Relaxed point defects in AlInO3 (Pnma)

Each is one defect in a periodic cell, named by the atoms that it adds and removes. Nearby atoms may have rearranged, and its site needn't be the most stable one. Unless it was free, the lattice is the bulk crystal's, which may come from another functional.

One interstitial H atom (Al24HIn24O72, charge +1), loosely relaxed in r2SCAN+rVV10:
121
Lattice="5.9066 -9.4755 0 5.9066 9.4755 0 0 0 12.5051" pbc="T T T"
H 3.105 0.276 0.159
O 6.538 -5.54 1.038
O 6.569 -2.402 1.025
O 3.479 0.69 1.003
O 0.594 0.792 1.039
O 6.541 3.957 1.029
O 6.556 7.128 1.039
O 3.628 -5.519 1.147
O 9.556 -2.376 1.148
O 6.494 0.796 1.059
O 9.524 0.789 1.142
O 3.646 3.924 1.15
In 4.98 -7.102 1.221
In 5.006 -3.96 1.216
O 3.665 -2.343 1.181
In 10.896 -0.788 1.224
In 5.025 2.382 1.191
In 5.017 5.531 1.211
In 5.108 -0.842 1.258
Al 8.031 -5.537 2.015
Al 2.134 -2.366 2.034
Al 8.047 -2.388 2.022
Al 8.018 0.793 2.023
Al 8.024 3.957 2.023
Al 2.007 0.779 2.093
O 8.009 -3.964 2.871
O 2.086 -0.791 2.902
O 7.973 -0.797 2.855
O 2.118 2.354 2.875
O 7.984 2.372 2.866
O 7.997 5.533 2.877
O 5.004 2.342 3.348
O 5.034 -7.104 3.392
O 5.039 -3.944 3.39
O 5.017 -0.777 3.392
O 10.936 -0.788 3.393
O 5.036 5.524 3.379
Al 5.063 3.939 4.224
Al 5.07 7.102 4.245
Al 5.071 -5.522 4.251
Al 5.064 -2.371 4.255
Al 5.073 0.793 4.267
Al 10.972 0.792 4.253
In 7.96 -3.945 5.049
In 7.965 -0.79 5.044
O 6.597 -5.525 5.101
O 6.593 -2.361 5.095
In 2.048 -0.794 5.082
O 0.695 0.795 5.081
O 6.6 0.795 5.099
In 2.056 2.376 5.072
In 7.97 2.374 5.05
O 6.585 3.934 5.076
In 7.948 5.522 5.058
O 6.589 7.104 5.106
O 3.583 -5.52 5.238
O 3.579 -2.367 5.239
O 9.489 -2.37 5.231
O 3.585 0.794 5.243
O 9.488 0.792 5.238
O 3.589 3.944 5.229
O 8.229 -3.944 7.282
O 2.321 -0.782 7.295
O 8.232 -0.782 7.28
O 2.329 2.379 7.293
O 8.232 2.38 7.287
O 8.224 5.541 7.294
O 5.221 -7.1 7.413
O 5.218 -3.941 7.42
O 5.218 -0.784 7.411
O 11.125 -0.783 7.414
O 5.223 2.382 7.412
O 5.229 5.549 7.434
In 3.852 -5.518 7.476
In 3.853 -2.364 7.472
In 9.755 -2.363 7.471
In 3.86 0.799 7.47
In 9.758 0.799 7.478
In 3.865 3.967 7.469
Al 6.742 -7.093 8.268
Al 6.743 -3.944 8.271
Al 0.83 -0.783 8.271
Al 6.743 -0.783 8.26
Al 6.743 2.384 8.269
Al 6.747 5.55 8.296
O 6.777 -5.521 9.136
O 6.775 -2.359 9.124
O 0.876 0.797 9.126
O 6.778 0.798 9.119
O 6.778 3.96 9.137
O 6.797 7.136 9.169
O 3.835 0.802 9.643
O 3.81 -5.508 9.655
O 9.726 -2.356 9.651
O 3.807 -2.344 9.66
O 9.733 0.804 9.661
O 3.828 3.96 9.65
Al 3.794 -3.931 10.51
Al 3.819 -0.771 10.49
Al 9.694 -0.782 10.504
Al 3.781 2.385 10.492
Al 9.679 2.389 10.505
Al 3.803 5.541 10.505
In 6.819 -5.517 11.309
In 6.824 -2.367 11.288
In 0.838 0.82 11.27
In 6.808 0.798 11.28
In 6.811 3.975 11.298
In 6.852 7.154 11.341
O 8.19 -3.944 11.37
O 8.177 -0.777 11.378
O 2.264 2.356 11.369
O 8.159 2.382 11.371
O 8.186 5.559 11.383
O 5.26 -7.083 11.493
O 5.285 -3.934 11.49
O 5.282 -0.772 11.516
O 11.199 -0.784 11.483
O 2.363 -0.669 11.503
O 5.259 2.363 11.504
O 5.294 5.549 11.491

One interstitial H atom (Al24HIn24O72, charge -1), loosely relaxed in r2SCAN+rVV10:
121
Lattice="5.9066 -9.4755 0 5.9066 9.4755 0 0 0 12.5051" pbc="T T T"
O 6.557 7.106 0.893
O 6.525 -5.511 1.005
O 6.509 -2.37 1.008
O 0.642 0.798 1.016
O 6.525 0.772 1.006
O 6.549 3.938 1.015
O 3.64 -5.567 1.077
O 9.555 -2.369 1.145
O 3.639 0.828 1.076
O 9.557 0.778 1.121
O 3.651 3.959 1.121
In 5.023 -7.116 1.21
In 4.943 -3.937 1.211
O 3.56 -2.369 1.243
In 4.943 -0.801 1.211
In 10.945 -0.803 1.24
In 5.023 2.376 1.21
In 5.039 5.54 1.24
Al 8.029 -5.503 1.971
Al 8.016 -2.369 1.977
Al 2.146 0.836 1.982
Al 8.029 0.764 1.972
Al 8.052 3.901 1.982
Al 1.986 -2.369 2.128
O 7.976 -3.94 2.835
O 7.976 -0.799 2.835
O 7.996 2.331 2.844
O 2.09 2.406 2.844
O 2.186 -0.681 2.878
O 8.092 5.418 2.878
H 6.558 7.107 3.139
O 5.032 -7.075 3.39
O 5.06 -3.946 3.38
O 5.06 -0.793 3.381
O 10.862 -0.708 3.41
O 5.032 2.337 3.391
O 4.956 5.445 3.411
Al 5.08 -2.369 4.232
Al 5.22 7.106 4.179
Al 5.074 -5.503 4.256
Al 5.074 0.764 4.256
Al 10.957 0.833 4.265
Al 5.05 3.904 4.266
In 8.005 -3.938 5.004
In 2.001 -0.804 5.022
In 8.005 -0.8 5.004
In 2.046 2.367 5.027
In 7.952 2.37 5.028
In 7.907 5.54 5.023
O 6.604 -5.509 5.103
O 6.609 -2.369 5.089
O 0.668 0.809 5.12
O 6.604 0.771 5.103
O 6.574 3.928 5.121
O 3.575 -5.519 5.228
O 3.568 -2.369 5.196
O 9.547 -2.369 5.177
O 3.575 0.78 5.228
O 9.477 0.826 5.253
O 3.57 3.911 5.254
O 6.527 7.106 5.419
O 8.215 -3.937 7.257
O 2.314 -0.777 7.278
O 8.215 -0.802 7.257
O 2.296 2.364 7.277
O 8.202 2.372 7.277
O 8.222 5.514 7.278
O 5.192 -7.105 7.403
O 5.198 -3.944 7.389
In 3.823 -2.369 7.432
In 9.773 -2.37 7.412
O 5.199 -0.795 7.389
O 11.086 -0.76 7.442
O 5.191 2.366 7.404
O 5.18 5.496 7.442
In 3.83 -5.527 7.452
In 3.83 0.787 7.452
In 9.714 0.798 7.479
In 3.808 3.94 7.479
Al 6.725 -3.941 8.233
Al 0.817 -0.786 8.243
Al 6.726 -0.798 8.233
Al 6.724 5.523 8.243
Al 6.714 -7.106 8.254
Al 6.714 2.367 8.253
O 6.761 -5.518 9.098
O 6.754 -2.37 9.102
O 0.856 0.793 9.107
O 6.761 0.779 9.098
O 6.763 3.943 9.107
O 6.762 7.106 9.089
O 3.817 -5.535 9.632
O 3.814 -2.369 9.613
O 9.709 -2.369 9.624
O 3.817 0.797 9.632
O 9.698 0.795 9.647
O 3.792 3.942 9.647
Al 3.771 -3.949 10.47
Al 3.771 -0.79 10.469
Al 9.673 -0.794 10.489
Al 3.766 2.367 10.503
Al 9.672 2.37 10.502
Al 3.766 5.53 10.489
In 6.778 -5.524 11.28
O 8.145 -3.944 11.34
In 6.776 -2.368 11.283
O 2.247 -0.785 11.306
O 8.146 -0.794 11.341
In 0.875 0.785 11.281
In 6.778 0.783 11.281
O 2.236 2.37 11.343
O 8.142 2.366 11.342
In 6.782 3.953 11.281
O 8.154 5.522 11.306
In 6.787 7.105 11.26
O 5.263 -7.106 11.467
O 5.247 -3.94 11.47
O 5.245 -0.799 11.47
O 11.161 -0.778 11.464
O 5.265 2.368 11.467
O 5.254 5.515 11.464
